Relaxed structures: P63/mmc Tb(0001) on P63/mmc Ho(0001)

1 cell of Tb(0001) on 1 of Ho(0001), with [1-210] along [11-20]; the film is strained by −1.1% and −1.1% in the plane and +0.9% along its normal. The learned potential PET-MAD placed the film on the substrate, for up to three pairs of terminations. DFT then relaxed up to 6 Å on each side of the interface, with the rest of the substrate held and the rest of the film rigid, and the same atoms of each slab alone.

The interface (Ho5Tb5), relaxed in r2SCAN+rVV10:
10
Lattice="3.5947 0 0 -1.7974 3.1131 0 0 0 40.32" pbc="T T F"
Ho 1.798 1.025 7.31
Ho 0.001 2.072 10.067
Ho 1.797 1.038 12.94
Ho 0.006 2.077 15.737
Ho 1.801 1.043 18.515
Tb 0.004 2.083 21.324
Tb 1.81 1.043 24.152
Tb 0.01 2.083 26.973
Tb 1.81 1.045 29.857
Tb 0.021 2.077 32.617

The strained slab of P63/mmc Tb(0001) alone (Tb5), relaxed in r2SCAN+rVV10:
5
Lattice="3.5947 0 0 -1.7974 3.1131 0 0 0 25.6" pbc="T T F"
Tb 0.011 2.076 7.151
Tb 1.809 1.047 9.918
Tb 0.014 2.088 12.805
Tb 1.814 1.05 15.689
Tb 0.025 2.082 18.449
